RaIn2Br6 (R3)

RaIn2Br6 was built from RaGa2Br6 (R3; itself a constructed crystal) by replacing Ga by In.

Method
We optimised the atoms and lattice with plane-wave r2SCAN+D3(BJ) in our DFT code, keeping the symmetry. For comparison we relaxed it with the hybrid HSE06+D3(BJ) (our DFT code), rVV10 (our DFT code) and the machine-learned potential PET-MAD-S 1.6+D3(BJ).

Computing times, on virtual CPUs of a shared AMD EPYC server
Method | k-points | One run
r2SCAN+D3(BJ) (our DFT code) | 5×5×5 | 1.9 min on 1 CPU
rVV10 (our DFT code) | 5×5×5 | 87 s on 1 CPU
MS1 (VASP) | 5×5×5 | not given
LAK (VASP) | 5×5×5 | not given
HSEsol (our DFT code) | 3×3×3 | 63 s on 2 CPUs
HSE06+D3(BJ) (our DFT code) | 2×2×2 | 64 s on 1 CPU
PET-MAD-S 1.6+D3(BJ) | n/a | under 1 s on 1 CPU
One run is the wall time to compute the 9-atom cell from scratch, at fixed geometry with those k-points, plus any analysis of its bands, orbitals and charges, which differs between methods. Semilocal runs correct the energies, forces and stresses of HSE06+D3(BJ) (our DFT code) for a coarse k-mesh, and a single run's time leaves them out.

Spin-orbit coupling is left out of the properties listed below, though the crystal holds Ra. The formation energy's elemental references include the Br2 molecule. HSE06+D3(BJ) (our DFT code): In tests on layered crystals, this functional made a layer's own lattice about 1% too small, and put the layers about 3% too close. The HSE06+D3(BJ) k-mesh is coarse, which can put its gap about 0.05 eV off.

Structure
Trigonal, R3 (No. 146, hexagonal axes), with a = 7.330 Å, c = 23.214 Å
In 3a (0, 0, 0.2676), 3a (0, 0, 0.3860)
Br 9b (0.0033, 0.3386, 0.0917), 9b (0.3302, 0.3275, 0.2284)
Ra 3a (0, 0, 0.9937)

Ra has 6 Br at 3.35 to 3.36 Å.

Properties
Property | r2SCAN+D3(BJ) | HSE06+D3(BJ) | rVV10 | PET-MAD-S 1.6+D3(BJ)
Band gap (eV) | 2.97 | 3.49 | 2.11 | n/a
Formation energy (eV/atom) | −1.548 | n/a | −1.398 | −1.517
Volume per atom (Å³) | 40.01 | 37.67 | 38.59 | 38.32
Bulk modulus (GPa) | n/a | 9 | 10 | n/a
Harmonic-mean electron mass (m_e) | 1.067 | 0.942 | 0.929 | n/a
Shear modulus (GPa) | n/a | 3 | 3 | n/a

In r2SCAN+D3(BJ) the gap is direct; the valence edge is mainly Br p; the conduction edge is mainly In s and Br p.

Stability
At 0 K, r2SCAN+D3(BJ) finds no imaginary vibration at the zone centre, though PET-MAD-S 1.6+D3(BJ) finds almost no stiffness against one strain.